Relaxed structures: I-42m Cu2ZnGeSe4(101) on I-42d CuInSe2(101)

1 cell of Cu2ZnGeSe4(101) on 1 of CuInSe2(101), with [010] along [010]; the film is strained by +4.2% and +4.0% in the plane and −3.5% along its normal. The learned potential PET-MAD placed the film on the substrate, for up to three pairs of terminations. DFT then relaxed up to 6 Å on each side of the interface, with the rest of the substrate held and the rest of the film rigid, and the same atoms of each slab alone.

The interface (20 Cu, 5 Ge, 10 In, 40 Se and 5 Zn atoms), relaxed in r2SCAN+rVV10:
80
Lattice="5.7861 0 0 2.893 6.4874 0 0 0 64" pbc="T T F"
Se 1.609 2.059 7.564
Cu 5.787 0.679 8.338
Cu 6.081 3.376 8.933
Se 7.09 5.729 9.112
In 2.775 1.387 9.756
Se 4.431 3.284 10.571
In 2.871 5.309 11.16
Se 1.455 0.802 11.962
Cu 5.786 2.654 12.454
Se 7.058 4.598 13.102
Cu 2.893 0.055 13.749
Se 4.34 1.922 14.24
In 2.893 3.944 15.044
Se 4.514 5.888 15.691
In 5.786 1.345 16.338
Se 7.233 3.368 17.142
Cu 5.786 5.234 17.633
Se 4.165 0.691 18.28
Cu 2.893 2.635 18.928
Se 4.34 4.502 19.419
In 5.786 0.037 20.223
Se 1.621 1.981 20.87
In 5.786 3.926 21.517
Se 7.233 5.948 22.321
Cu 2.893 1.327 22.812
Se 4.165 3.271 23.459
Cu 2.893 5.216 24.107
Se 1.446 0.595 24.598
In 5.786 2.617 25.401
Se 7.407 4.561 26.049
In 2.893 0.018 26.696
Se 4.348 2.031 27.498
Cu 2.909 3.899 27.974
Se 4.159 5.853 28.63
Cu 5.782 1.31 29.303
Se 1.464 3.168 29.757
In 5.81 5.193 30.534
Se 4.498 0.648 31.231
In 2.833 2.556 31.9
Se 4.317 4.621 32.609
Cu 8.632 6.47 33.192
Se 1.32 1.843 33.852
Zn 5.803 3.822 34.454
Se 7.193 5.8 34.98
Cu 2.852 1.161 35.596
Se 4.2 3.093 36.191
Ge 2.834 5.028 36.786
Se 1.326 0.473 37.346
Cu 5.737 2.386 37.936
Se 7.175 4.233 38.561
Zn 5.743 6.232 39.154
Se 4.283 1.743 39.748
Cu 2.873 3.631 40.365
Se 4.212 5.562 41
Ge 5.731 1.04 41.555
Se 7.105 3.004 42.109
Cu 5.765 4.937 42.744
Se 4.282 0.336 43.362
Zn 2.85 2.335 43.955
Se 4.283 4.333 44.548
Cu 2.872 6.221 45.166
Se 1.319 1.665 45.801
Ge 5.731 3.63 46.356
Se 7.105 5.594 46.91
Cu 2.872 1.04 47.545
Se 4.282 2.926 48.163
Zn 2.85 4.925 48.756
Se 1.39 0.436 49.349
Cu 5.766 2.324 49.967
Se 7.105 4.255 50.602
Ge 5.731 6.22 51.157
Se 4.232 1.641 51.728
Cu 2.835 3.534 52.384
Se 4.318 5.416 52.944
Zn 5.744 0.822 53.571
Se 7.064 2.885 54.163
Cu 5.769 4.914 54.803
Ge 3.259 2.41 55.346
Se 4.275 0.288 55.489
Se 4.103 4.171 56.436

The strained slab of I-42m Cu2ZnGeSe4(101) alone (10 Cu, 5 Ge, 20 Se and 5 Zn atoms), relaxed in r2SCAN+rVV10:
40
Lattice="5.7861 0 0 2.893 6.4874 0 0 0 38.4" pbc="T T F"
Se 1.501 1.998 7.663
Cu 5.785 0.511 8.388
Zn 6.135 3.483 9.051
Se 7.053 5.796 9.404
Cu 2.473 1.273 9.705
Se 4.122 3.091 10.413
Ge 2.833 5.071 11.102
Se 1.314 0.515 11.666
Cu 5.665 2.442 12.169
Se 7.175 4.233 12.864
Zn 5.743 6.232 13.457
Se 4.283 1.743 14.051
Cu 2.873 3.631 14.668
Se 4.212 5.562 15.303
Ge 5.731 1.04 15.858
Se 7.105 3.004 16.412
Cu 5.765 4.937 17.047
Se 4.282 0.336 17.665
Zn 2.85 2.335 18.258
Se 4.283 4.333 18.852
Cu 2.872 6.221 19.469
Se 1.319 1.665 20.104
Ge 5.731 3.63 20.659
Se 7.105 5.594 21.213
Cu 2.872 1.04 21.848
Se 4.282 2.926 22.466
Zn 2.85 4.925 23.059
Se 1.39 0.436 23.653
Cu 5.766 2.324 24.27
Se 7.105 4.255 24.905
Ge 5.731 6.22 25.46
Se 4.232 1.641 26.032
Cu 2.835 3.534 26.688
Se 4.318 5.416 27.247
Zn 5.744 0.822 27.875
Se 7.064 2.885 28.466
Cu 5.769 4.914 29.106
Ge 3.259 2.41 29.65
Se 4.275 0.288 29.793
Se 4.103 4.171 30.739

The interface (20 Cu, 5 Ge, 10 In, 40 Se and 5 Zn atoms), relaxed in r2SCAN+rVV10:
80
Lattice="5.7861 0 0 2.893 6.4874 0 0 0 64" pbc="T T F"
Se 7.171 5.8 7.529
Se 4.601 3.359 8.697
In 3.33 1.174 8.905
In 2.916 5.156 9.472
Se 1.32 0.78 10.433
Cu 5.642 2.715 10.754
Se 7.078 4.567 11.467
Cu 2.911 0.029 12.096
Se 4.328 1.921 12.624
In 2.893 3.944 13.418
Se 4.514 5.888 14.066
In 5.786 1.345 14.713
Se 7.233 3.368 15.517
Cu 5.786 5.234 16.008
Se 4.165 0.691 16.655
Cu 2.893 2.635 17.302
Se 4.34 4.502 17.793
In 5.786 0.037 18.597
Se 1.621 1.981 19.244
In 5.786 3.926 19.892
Se 7.233 5.948 20.695
Cu 2.893 1.327 21.186
Se 4.165 3.271 21.834
Cu 2.893 5.216 22.481
Se 1.446 0.595 22.972
In 5.786 2.617 23.776
Se 7.407 4.561 24.423
In 2.893 0.018 25.071
Se 4.34 2.041 25.874
Cu 2.893 3.907 26.365
Se 4.165 5.852 27.013
Cu 5.789 1.309 27.646
Se 1.443 3.171 28.151
In 5.791 5.204 28.951
Se 4.542 0.642 29.587
In 2.919 2.581 30.222
Se 4.324 4.611 31.023
Cu 8.626 6.462 31.595
Se 1.339 1.866 32.201
Cu 5.781 3.806 32.791
Se 7.137 5.72 33.313
Ge 2.892 1.12 33.963
Se 4.229 3.096 34.498
Cu 2.843 5.021 35.07
Se 1.388 0.389 35.715
Zn 5.75 2.361 36.309
Se 7.198 4.308 36.882
Cu 5.756 6.162 37.499
Se 4.228 1.587 38.115
Ge 2.842 3.513 38.676
Se 4.216 5.478 39.23
Cu 5.769 0.923 39.865
Se 1.393 2.809 40.483
Zn 5.747 4.809 41.076
Se 4.287 0.32 41.669
Cu 2.877 2.207 42.287
Se 4.216 4.139 42.921
Ge 2.842 6.103 43.477
Se 1.323 1.58 44.031
Cu 5.769 3.514 44.666
Se 7.179 5.399 45.283
Zn 2.854 0.911 45.877
Se 4.287 2.91 46.47
Cu 2.876 4.797 47.087
Se 1.323 0.242 47.722
Ge 5.735 2.206 48.277
Se 7.109 4.17 48.831
Cu 5.769 6.104 49.467
Se 4.286 1.502 50.084
Zn 2.854 3.501 50.677
Se 4.287 5.5 51.271
Cu 5.673 0.798 51.971
Se 1.308 2.734 52.456
Ge 5.734 4.663 53.029
Se 4.122 0.146 53.722
Cu 2.477 1.969 54.421
Se 4.159 3.934 54.708
Zn 3.255 6.24 55.078
Cu 5.798 2.756 55.738
Se 1.49 1.25 56.471

The strained slab of I-42m Cu2ZnGeSe4(101) alone (10 Cu, 5 Ge, 20 Se and 5 Zn atoms), relaxed in r2SCAN+rVV10:
40
Lattice="5.7861 0 0 2.893 6.4874 0 0 0 38.4" pbc="T T F"
Se 6.972 5.513 7.711
Se 4.265 2.927 8.604
Ge 3.248 0.797 8.802
Cu 2.891 4.781 9.276
Se 1.234 0.34 9.941
Zn 5.732 2.429 10.538
Se 7.213 4.313 11.154
Cu 5.708 6.205 11.674
Se 4.228 1.603 12.378
Ge 2.842 3.513 12.943
Se 4.216 5.478 13.497
Cu 5.769 0.923 14.132
Se 1.393 2.809 14.75
Zn 5.747 4.809 15.343
Se 4.287 0.32 15.936
Cu 2.877 2.207 16.554
Se 4.216 4.139 17.189
Ge 2.842 6.103 17.744
Se 1.323 1.58 18.298
Cu 5.769 3.514 18.933
Se 7.179 5.399 19.551
Zn 2.854 0.911 20.144
Se 4.287 2.91 20.737
Cu 2.876 4.797 21.355
Se 1.323 0.242 21.989
Ge 5.735 2.206 22.544
Se 7.109 4.17 23.099
Cu 5.769 6.104 23.734
Se 4.286 1.502 24.351
Zn 2.854 3.501 24.945
Se 4.287 5.5 25.538
Cu 5.673 0.798 26.238
Se 1.308 2.734 26.724
Ge 5.734 4.663 27.296
Se 4.122 0.146 27.989
Cu 2.477 1.969 28.688
Se 4.159 3.934 28.976
Zn 3.255 6.24 29.345
Cu 5.798 2.756 30.005
Se 1.49 1.25 30.738

The interface (20 Cu, 5 Ge, 10 In, 40 Se and 5 Zn atoms), relaxed in r2SCAN+rVV10:
80
Lattice="5.7861 0 0 2.893 6.4874 0 0 0 64" pbc="T T F"
Se 1.609 2.059 7.407
Cu 5.787 0.679 8.18
Cu 6.081 3.376 8.775
Se 7.09 5.729 8.954
In 2.775 1.387 9.598
Se 4.431 3.284 10.413
In 2.871 5.309 11.002
Se 1.455 0.802 11.805
Cu 5.786 2.654 12.297
Se 7.058 4.598 12.944
Cu 2.893 0.055 13.591
Se 4.34 1.922 14.082
In 2.893 3.944 14.886
Se 4.514 5.888 15.533
In 5.786 1.345 16.181
Se 7.233 3.368 16.985
Cu 5.786 5.234 17.476
Se 4.165 0.691 18.123
Cu 2.893 2.635 18.77
Se 4.34 4.502 19.261
In 5.786 0.037 20.065
Se 1.621 1.981 20.712
In 5.786 3.926 21.36
Se 7.233 5.948 22.163
Cu 2.893 1.327 22.654
Se 4.165 3.271 23.302
Cu 2.893 5.216 23.949
Se 1.446 0.595 24.44
In 5.786 2.617 25.244
Se 7.407 4.561 25.891
In 2.893 0.018 26.538
Se 4.343 2.037 27.332
Cu 2.915 3.912 27.823
Se 4.158 5.865 28.483
Cu 5.709 1.299 29.169
Se 1.452 3.154 29.581
In 5.863 5.221 30.356
Se 4.527 0.624 31.127
In 2.86 2.514 31.683
Se 4.302 4.619 32.431
Se 1.197 1.783 33.557
Ge 5.797 3.777 34.185
Se 7.162 5.678 34.536
Cu 2.876 1.067 35.192
Se 4.254 2.977 35.852
Zn 2.808 4.965 36.406
Se 1.395 0.406 37.004
Cu 5.738 2.259 37.626
Se 7.098 4.183 38.237
Ge 5.705 6.102 38.798
Se 4.187 1.579 39.352
Cu 2.847 3.512 39.987
Se 4.256 5.398 40.605
Zn 5.718 0.909 41.198
Se 1.364 2.908 41.792
Cu 5.74 4.796 42.409
Se 4.186 0.24 43.044
Ge 2.812 2.204 43.599
Se 4.187 4.169 44.153
Cu 2.847 6.102 44.788
Se 1.363 1.5 45.406
Zn 5.718 3.5 45.999
Se 7.151 5.498 46.593
Cu 2.847 0.898 47.21
Se 4.186 2.83 47.845
Ge 2.812 4.795 48.4
Se 1.294 0.271 48.954
Cu 5.74 2.205 49.589
Se 7.149 4.09 50.207
Zn 5.718 6.09 50.8
Se 4.258 1.601 51.393
Cu 2.75 3.387 52.093
Se 4.172 5.323 52.579
Ge 5.705 0.764 53.151
Se 6.986 2.735 53.844
Cu 5.341 4.558 54.543
Se 4.129 0.035 54.831
Zn 3.225 2.341 55.201
Cu 2.876 5.345 55.86
Se 4.354 3.838 56.593
